Relaxed crystal structures

TiCoBi (F-43m), relaxed in r2SCAN+rVV10:
{"group": "F-43m", "cell": {"a": 5.966}, "sites": [["Ti", "4a", 0, 0, 0], ["Co", "4c", 0.25, 0.25, 0.25], ["Bi", "4b", 0.5, 0.5, 0.5]]}

Bi3SbI4 (Cm), relaxed in r2SCAN+rVV10:
{"group": "Cm", "cell": {"a": 14.761, "b": 4.33, "c": 10.532, "beta": 107.64}, "sites": [["Sb", "2a", 0.181, 0, 0.994], ["Bi", "2a", 0.8207, 0, 0.01], ["Bi", "2a", 0.2032, 0, 0.2844], ["Bi", "2a", 0.7928, 0, 0.7092], ["I", "2a", 0.5456, 0, 0.2229], ["I", "2a", 0.4504, 0, 0.7776], ["I", "2a", 0.8619, 0, 0.3806], ["I", "2a", 0.1347, 0, 0.6164]]}

BiI (C2/m), relaxed in r2SCAN+rVV10:
{"group": "C2/m", "cell": {"a": 14.647, "b": 4.37, "c": 20.16, "beta": 93.26}, "sites": [["Bi", "4i", 0.4483, 0, 0.2462], ["Bi", "4i", 0.5001, 0, 0.3954], ["Bi", "4i", 0.8066, 0, 0.2552], ["Bi", "4i", 0.7594, 0, 0.1054], ["I", "4i", 0.1372, 0, 0.353], ["I", "4i", 0.8643, 0, 0.4406], ["I", "4i", 0.1164, 0, 0.1337], ["I", "4i", 0.3953, 0, 0.0608]]}

Bi2ICl (C2/m), relaxed in r2SCAN+rVV10:
{"group": "C2/m", "cell": {"a": 13.91, "b": 4.293, "c": 10.039, "beta": 109.79}, "sites": [["Bi", "4i", 0.1727, 0, 0.995], ["Bi", "4i", 0.2313, 0, 0.316], ["I", "4i", 0.5622, 0, 0.2668], ["Cl", "4i", 0.8678, 0, 0.3654]]}

BiI (P21/m), relaxed in r2SCAN+rVV10:
{"group": "P2_1/m", "cell": {"a": 15.921, "b": 4.359, "c": 10.51, "beta": 115.51}, "sites": [["Bi", "2e", 0.9332, 0.25, 0.9161], ["Bi", "2e", -0.0001, 0.25, 0.6836], ["Bi", "2e", 0.571, 0.25, 0.0228], ["Bi", "2e", 0.5392, 0.25, 0.7148], ["I", "2e", 0.1521, 0.25, 0.4486], ["I", "2e", 0.8454, 0.25, 0.1963], ["I", "2e", 0.3065, 0.25, 0.1911], ["I", "2e", 0.6164, 0.25, 0.4023]]}
